Relaxed structures from a DFT study of Si on In's site at the In core of the 30° Shockley partial in InP (F-43m)

They can include metastable forms and reference structures, such as a clean host or a free molecule. Learned potentials proposed many of the starting structures, and made any amorphous part.

The defect in the dipole's cell (In287P288Si), relaxed in r2SCAN:
576
Lattice="22.3452 -20.4671 0.9988 21.172 20.4671 -0.9253 0 0 16.707" pbc="T T T"
P 13.006 9.793 -0.41
In 27.544 7.223 -0.262
P 27.515 9.776 -0.259
In 15.434 10.634 -0.278
In 29.912 10.635 -0.343
P 15.467 13.2 -0.253
P 17.895 6.389 -0.231
P 25.142 6.375 -0.201
In 20.313 7.227 -0.196
P 20.285 9.783 -0.209
In 22.698 10.628 -0.205
P 22.7 13.185 -0.163
In 17.894 14.043 -0.173
In 25.107 14.035 -0.199
P 17.965 16.603 -0.079
P 25.131 16.59 -0.112
In 20.39 17.469 -0.055
In 15.861 0.441 0.032
P 13.524 -0.482 0.14
In 28.011 -2.974 0.229
In 13.552 -3.037 0.294
P 32.942 -3.735 0.356
In 11.18 -6.57 0.486
In 32.943 -6.325 0.481
P 11.229 -4.054 0.496
P 8.742 -7.291 0.621
In 6.349 -3.01 0.74
In 35.34 -2.903 0.872
P 6.39 -0.446 0.875
In 4.057 0.468 0.997
P 42.945 -0.438 1.103
In 40.555 0.431 1.165
P 4.405 3.003 1.247
In 6.86 3.832 1.307
P 35.4 -0.296 1.384
P 6.922 6.391 1.42
In 35.918 3.84 1.546
P 9.974 -0.64 1.637
P 35.943 6.392 1.566
In 9.361 7.207 1.615
P 11.892 2.921 1.717
P 33.511 2.914 1.739
In 31.146 7.277 1.695
P 31.136 9.82 1.728
In 11.797 10.673 1.66
In 14.302 3.825 1.842
P 14.244 6.383 1.76
P 28.758 6.394 1.823
In 16.668 7.23 1.848
P 16.654 9.79 1.82
In 26.311 10.628 1.837
P 26.422 2.972 1.949
In 28.808 3.842 1.878
P 21.524 6.378 1.9
In 23.933 7.225 1.889
P 23.904 9.78 1.881
In 19.074 10.633 1.878
P 19.093 13.193 1.919
P 26.307 13.182 1.876
In 21.508 14.044 1.935
P 31.522 -0.307 1.99
P 19.185 2.976 1.95
In 21.595 3.823 1.963
P 21.566 16.603 2.03
In 23.978 17.468 2.002
P 24.19 -0.44 2.103
In 12.245 0.409 2.143
In 19.352 0.427 2.13
In 26.586 0.422 2.059
P 16.952 -0.428 2.182
P 19.531 -17.479 2.303
In 21.941 -16.613 2.252
P 22.009 -14.055 2.337
In 24.428 -13.201 2.342
In 21.997 -6.394 2.338
P 21.936 -3.838 2.261
In 17.106 -2.981 2.298
In 24.349 -2.992 2.267
Si 33.533 0.707 2.344
In 17.184 -13.217 2.402
P 17.194 -10.659 2.428
P 24.456 -10.639 2.371
In 19.605 -9.802 2.376
In 26.879 -9.787 2.415
P 19.585 -7.245 2.357
P 26.883 -7.22 2.383
In 14.756 -6.407 2.448
P 14.713 -3.851 2.408
P 29.285 -3.774 2.353
In 31.715 -2.897 2.414
In 29.308 -6.354 2.456
In 9.965 -3.104 2.48
P 31.729 -10.681 2.558
In 12.377 -9.822 2.567
P 12.36 -7.274 2.61
P 34.166 -7.213 2.592
In 7.536 -6.441 2.717
In 36.597 -6.384 2.814
P 7.561 -3.89 2.779
In 7.823 0.427 2.807
P 36.651 -3.811 2.901
In 39.109 -3.005 3.012
P 2.965 -0.439 3.103
P 39.333 -0.451 3.224
In 0.577 0.437 3.163
In 36.96 0.409 3.367
P 8.133 2.928 3.378
P 37.114 2.974 3.597
In 10.593 3.724 3.746
P 10.585 6.31 3.725
In 34.775 7.267 3.669
In 32.355 3.962 3.804
P 32.353 6.484 3.776
In 13.001 7.214 3.831
P 13.007 9.79 3.768
In 29.929 10.65 3.83
P 17.887 6.376 3.948
In 27.55 7.243 3.915
P 27.525 9.795 3.917
In 15.429 10.645 3.896
P 15.452 13.214 3.918
P 15.527 2.97 3.968
P 30.01 2.988 3.96
In 17.953 3.818 4.024
In 25.212 3.827 4.031
P 25.15 6.382 3.975
In 20.306 7.224 3.984
P 20.286 9.782 3.968
In 22.7 10.634 3.974
P 22.715 13.193 4.014
In 17.881 14.045 4.007
In 25.125 14.051 3.979
In 30.151 0.426 4.087
P 22.815 2.971 4.058
P 17.939 16.605 4.11
P 25.19 16.612 4.063
In 20.364 17.465 4.126
P 20.591 -0.437 4.204
P 27.775 -0.443 4.168
In 15.663 0.424 4.234
In 22.984 0.42 4.182
P 23.128 -17.473 4.339
In 25.551 -16.611 4.342
In 20.725 -2.989 4.343
In 18.339 -16.615 4.403
P 25.629 -14.053 4.434
In 20.802 -13.202 4.43
P 23.217 -7.237 4.433
In 18.382 -6.396 4.448
P 18.324 -3.842 4.378
P 25.58 -3.837 4.372
In 27.998 -2.987 4.417
P 13.224 -0.438 4.368
P 18.391 -14.059 4.477
In 28.055 -13.207 4.499
P 20.817 -10.644 4.462
P 28.093 -10.641 4.514
In 16.004 -9.802 4.527
In 23.233 -9.795 4.455
P 15.979 -7.252 4.518
In 25.637 -6.395 4.458
P 33.01 -3.734 4.545
In 13.479 -2.987 4.475
P 13.603 -10.661 4.622
In 30.52 -9.793 4.625
P 30.537 -7.214 4.563
In 11.117 -6.362 4.672
In 32.958 -6.325 4.655
P 11.061 -3.771 4.69
P 8.737 -7.265 4.796
In 6.435 -3.002 4.91
In 35.468 -2.987 5.023
P 6.732 -0.442 5.001
In 4.288 0.427 5.139
In 33.617 0.66 5.066
P 42.861 -0.441 5.288
In 40.471 0.431 5.366
P 4.442 2.982 5.413
P 35.819 -0.476 5.466
In 6.883 3.815 5.463
P 6.932 6.379 5.582
In 35.958 3.916 5.688
P 35.979 6.455 5.747
P 33.575 3.087 5.833
In 9.365 7.206 5.782
In 11.795 10.671 5.836
P 11.841 2.884 5.924
P 14.23 6.361 5.942
In 31.146 7.278 5.891
P 31.135 9.822 5.906
In 14.273 3.794 6.032
In 28.796 3.846 6.035
P 28.756 6.398 5.996
In 16.656 7.22 6.023
P 16.647 9.784 5.992
In 26.31 10.622 6.016
P 31.505 -0.379 6.13
P 19.191 2.976 6.124
P 26.412 2.971 6.123
In 21.601 3.822 6.14
P 21.526 6.377 6.076
In 23.936 7.223 6.065
P 23.903 9.778 6.059
In 19.07 10.628 6.054
P 19.092 13.189 6.09
P 26.3 13.175 6.06
In 21.508 14.045 6.107
P 21.57 16.604 6.195
In 23.982 17.477 6.16
P 16.973 -0.437 6.28
P 24.172 -0.442 6.289
In 19.367 0.426 6.265
In 26.563 0.42 6.253
In 21.925 -16.614 6.433
P 21.934 -3.836 6.445
In 24.346 -2.993 6.446
P 19.513 -17.481 6.482
P 22 -14.056 6.514
In 24.417 -13.198 6.52
P 24.449 -10.639 6.546
P 19.588 -7.234 6.542
In 22 -6.391 6.518
P 14.713 -3.86 6.534
P 29.271 -3.808 6.525
In 17.105 -2.989 6.453
In 17.214 -13.183 6.581
P 17.207 -10.632 6.613
In 19.617 -9.789 6.557
In 26.872 -9.795 6.595
P 26.872 -7.232 6.558
In 14.762 -6.413 6.605
In 29.296 -6.376 6.634
In 31.694 -2.913 6.562
In 12.102 0.399 6.564
P 31.728 -10.683 6.73
In 12.378 -9.827 6.703
P 12.363 -7.28 6.698
P 34.163 -7.218 6.774
In 7.53 -6.456 6.907
In 9.928 -3.102 6.919
In 36.597 -6.405 7.015
P 7.529 -3.909 7.001
P 36.65 -3.844 7.132
In 39.087 -2.992 7.209
P 2.993 -0.427 7.191
In 7.677 0.444 7.235
In 0.596 0.436 7.278
P 39.281 -0.436 7.455
In 36.894 0.469 7.605
P 8.087 2.964 7.581
P 9.93 -0.631 7.747
P 37.094 3.017 7.767
In 34.764 7.287 7.848
In 10.56 3.742 7.94
In 32.365 3.885 7.942
P 10.573 6.323 7.904
P 13.005 9.79 7.945
P 32.363 6.438 7.951
In 12.995 7.216 8.008
In 29.915 10.632 8.009
P 15.558 2.975 8.142
P 29.999 3.001 8.115
P 17.894 6.392 8.124
In 27.548 7.223 8.098
P 20.284 9.785 8.146
P 27.517 9.776 8.096
In 15.433 10.631 8.077
P 15.465 13.195 8.105
In 30.199 0.459 8.179
P 22.813 2.967 8.239
In 17.969 3.838 8.196
In 25.215 3.819 8.215
P 25.145 6.373 8.154
In 20.313 7.229 8.161
In 22.697 10.629 8.152
P 22.698 13.186 8.193
In 17.889 14.043 8.182
In 25.105 14.035 8.158
P 25.127 16.591 8.244
P 27.807 -0.434 8.325
P 17.961 16.603 8.28
In 20.385 17.47 8.301
P 20.547 -0.432 8.387
In 15.863 0.441 8.388
In 22.952 0.414 8.366
P 23.134 -17.476 8.506
In 25.559 -16.616 8.502
P 25.583 -3.837 8.547
In 20.707 -2.984 8.52
P 13.524 -0.482 8.495
In 18.331 -16.614 8.586
P 25.63 -14.059 8.6
In 20.804 -13.203 8.612
P 20.822 -10.645 8.64
In 23.236 -9.797 8.635
P 23.22 -7.239 8.61
In 18.368 -6.388 8.627
In 25.638 -6.395 8.634
P 18.301 -3.832 8.557
In 13.552 -3.036 8.647
In 28.001 -2.98 8.582
P 18.395 -14.056 8.657
In 28.06 -13.224 8.666
P 28.092 -10.657 8.688
In 15.99 -9.792 8.706
P 15.96 -7.237 8.7
P 30.531 -7.228 8.741
P 32.979 -3.741 8.715
P 13.578 -10.627 8.802
In 30.518 -9.804 8.801
In 11.181 -6.569 8.839
In 32.949 -6.325 8.833
P 11.23 -4.054 8.85
P 8.744 -7.294 8.973
In 6.347 -3.012 9.097
In 35.416 -2.932 9.206
P 6.386 -0.447 9.231
In 4.05 0.465 9.353
P 42.943 -0.438 9.455
In 40.549 0.426 9.52
P 35.623 -0.399 9.639
P 4.401 3 9.603
In 6.856 3.83 9.661
P 6.919 6.388 9.774
In 35.926 3.893 9.88
P 35.973 6.44 9.916
P 9.973 -0.641 9.992
P 33.524 3.122 10.034
In 9.359 7.204 9.969
In 11.793 10.671 10.015
P 11.891 2.92 10.071
P 14.243 6.384 10.115
In 31.153 7.275 10.051
P 31.139 9.82 10.082
In 14.302 3.825 10.196
In 28.827 3.825 10.235
P 28.768 6.383 10.175
In 16.667 7.232 10.203
In 23.939 7.222 10.245
P 16.65 9.793 10.179
P 23.907 9.778 10.235
In 19.072 10.636 10.234
In 26.315 10.626 10.193
P 26.308 13.181 10.23
P 31.27 -0.455 10.306
P 19.188 2.976 10.305
P 26.432 2.968 10.302
In 21.6 3.821 10.32
P 21.528 6.376 10.255
P 19.087 13.196 10.276
In 21.503 14.047 10.291
In 26.585 0.415 10.409
P 21.559 16.605 10.389
In 23.972 17.469 10.359
P 16.958 -0.426 10.537
P 24.187 -0.442 10.454
In 12.245 0.409 10.498
In 19.361 0.427 10.486
In 21.932 -16.62 10.607
P 21.933 -3.837 10.613
In 24.345 -2.993 10.617
P 19.522 -17.483 10.656
P 22.005 -14.062 10.691
In 24.422 -13.212 10.695
P 24.445 -10.653 10.725
In 19.614 -9.791 10.729
P 19.587 -7.237 10.71
P 26.857 -7.249 10.735
In 21.999 -6.392 10.69
P 29.233 -3.841 10.702
In 17.108 -2.98 10.652
In 31.65 -2.955 10.735
In 33.51 0.656 10.666
In 17.205 -13.189 10.755
P 17.206 -10.637 10.781
In 26.867 -9.81 10.768
In 14.758 -6.404 10.802
In 29.278 -6.4 10.808
P 14.715 -3.849 10.762
In 9.965 -3.106 10.834
P 31.726 -10.686 10.911
In 12.379 -9.818 10.923
P 34.162 -7.218 10.949
P 12.362 -7.27 10.964
In 7.54 -6.448 11.073
P 7.563 -3.895 11.133
In 36.595 -6.401 11.182
In 7.821 0.427 11.161
P 36.654 -3.839 11.279
In 39.101 -3.01 11.376
P 2.953 -0.437 11.461
In 0.56 0.434 11.525
P 39.361 -0.46 11.599
In 36.978 0.377 11.714
P 8.133 2.927 11.732
P 37.095 2.959 11.931
In 34.778 7.272 12.02
In 10.592 3.724 12.1
P 10.583 6.31 12.08
P 32.352 6.507 12.148
P 13.005 9.791 12.124
In 32.378 3.983 12.151
In 12.999 7.215 12.185
In 29.937 10.636 12.191
P 15.528 2.97 12.322
P 30.037 2.966 12.308
P 17.888 6.376 12.302
P 25.159 6.376 12.33
In 20.307 7.223 12.336
In 27.562 7.235 12.267
P 20.287 9.782 12.32
P 27.53 9.789 12.271
In 15.427 10.646 12.258
In 22.701 10.633 12.326
P 15.447 13.215 12.292
In 25.125 14.051 12.332
In 30.119 0.388 12.433
P 22.823 2.969 12.415
In 17.953 3.817 12.377
In 25.224 3.819 12.387
P 22.716 13.193 12.366
In 17.876 14.046 12.368
P 25.19 16.612 12.415
P 27.737 -0.455 12.54
In 23.001 0.418 12.545
P 17.931 16.606 12.479
In 20.355 17.466 12.487
P 20.602 -0.435 12.562
In 15.664 0.424 12.587
P 23.12 -17.476 12.696
In 25.545 -16.616 12.698
P 18.326 -3.839 12.733
P 25.564 -3.849 12.726
In 20.728 -2.987 12.699
P 13.225 -0.438 12.721
In 18.315 -16.627 12.754
P 18.39 -14.066 12.829
P 25.625 -14.058 12.789
In 20.799 -13.208 12.785
P 20.814 -10.649 12.816
In 23.229 -9.801 12.809
P 23.209 -7.244 12.787
In 18.384 -6.393 12.803
In 25.628 -6.405 12.811
In 13.48 -2.988 12.829
In 27.98 -2.999 12.761
In 28.052 -13.212 12.854
P 28.089 -10.649 12.869
In 16.007 -9.797 12.881
P 15.981 -7.247 12.873
P 30.531 -7.225 12.915
P 32.985 -3.732 12.885
P 13.607 -10.655 12.978
In 30.517 -9.801 12.98
In 11.118 -6.364 13.027
In 32.948 -6.318 13.006
P 11.062 -3.773 13.044
P 8.74 -7.275 13.153
In 6.435 -3.003 13.262
In 35.446 -2.979 13.379
P 6.731 -0.443 13.354
In 4.286 0.426 13.492
In 33.588 0.641 13.459
P 42.847 -0.439 13.661
P 35.822 -0.478 13.846
In 40.45 0.426 13.752
P 4.441 2.981 13.767
In 6.882 3.816 13.817
P 6.932 6.38 13.937
In 35.95 3.901 14.029
P 35.981 6.444 14.096
In 9.364 7.207 14.138
P 33.57 3.086 14.205
In 11.794 10.678 14.191
P 11.841 2.884 14.277
P 14.23 6.36 14.295
In 31.157 7.26 14.273
P 16.649 9.781 14.348
P 31.14 9.808 14.276
In 14.273 3.794 14.385
In 28.816 3.836 14.372
P 21.528 6.376 14.428
P 28.763 6.39 14.354
In 16.656 7.218 14.377
In 23.938 7.221 14.414
P 23.904 9.776 14.41
In 19.071 10.627 14.406
In 26.311 10.62 14.366
P 19.095 13.187 14.444
P 26.301 13.173 14.411
P 31.469 -0.386 14.508
P 19.193 2.975 14.477
P 26.428 2.968 14.483
In 21.603 3.821 14.491
In 21.51 14.043 14.459
P 21.573 16.603 14.547
In 23.984 17.477 14.513
P 16.974 -0.438 14.633
In 19.369 0.425 14.619
In 26.585 0.416 14.637
P 24.187 -0.44 14.662
P 19.498 -17.484 14.839
In 21.914 -16.618 14.789
P 21.936 -3.836 14.802
In 17.105 -2.99 14.808
In 24.348 -2.992 14.803
P 21.995 -14.06 14.87
In 17.212 -13.187 14.929
In 24.412 -13.202 14.874
P 24.444 -10.643 14.901
In 19.616 -9.79 14.911
In 26.868 -9.8 14.948
P 19.588 -7.235 14.897
P 26.865 -7.238 14.911
In 22 -6.392 14.874
P 14.714 -3.861 14.889
P 29.252 -3.82 14.872
In 31.664 -2.91 14.896
In 12.102 0.399 14.917
P 17.207 -10.635 14.966
In 14.761 -6.415 14.96
In 29.287 -6.384 14.981
P 31.728 -10.681 15.087
In 12.378 -9.832 15.06
P 12.363 -7.284 15.055
P 34.158 -7.209 15.127
In 7.531 -6.458 15.258
In 9.929 -3.103 15.272
In 36.585 -6.382 15.381
P 7.53 -3.911 15.352
P 36.619 -3.81 15.512
P 2.995 -0.427 15.546
In 39.068 -2.986 15.572
In 0.6 0.436 15.635
In 7.679 0.445 15.586
P 39.23 -0.429 15.851
P 8.088 2.964 15.933
In 36.823 0.476 15.986
P 9.931 -0.631 16.098
P 37.079 3.014 16.128
In 34.764 7.27 16.197
In 10.561 3.744 16.294
In 32.382 3.826 16.313
P 10.575 6.325 16.258
P 32.375 6.389 16.34
In 12.996 7.217 16.361
P 15.557 2.974 16.494
P 29.997 3.01 16.482
In 17.969 3.836 16.548
In 30.256 0.479 16.563
P 22.813 2.967 16.592
In 25.214 3.822 16.562
P 20.545 -0.433 16.743
P 27.863 -0.424 16.718
In 22.949 0.414 16.724
P 23.135 -17.475 16.858
In 18.325 -16.618 16.946
In 25.56 -16.614 16.854
P 18.3 -3.835 16.912
P 25.593 -3.83 16.905
In 20.707 -2.985 16.875
P 18.387 -14.062 17.011
P 25.631 -14.056 16.954
In 20.798 -13.205 16.967
In 28.061 -13.22 17.021
P 28.092 -10.652 17.043
P 20.82 -10.647 16.995
In 23.235 -9.795 16.99
P 23.224 -7.236 16.965
In 18.366 -6.392 16.982
In 25.643 -6.389 16.99
In 15.987 -9.801 17.06
P 15.958 -7.245 17.055
P 30.526 -7.221 17.093
P 13.577 -10.643 17.158
In 30.517 -9.8 17.157
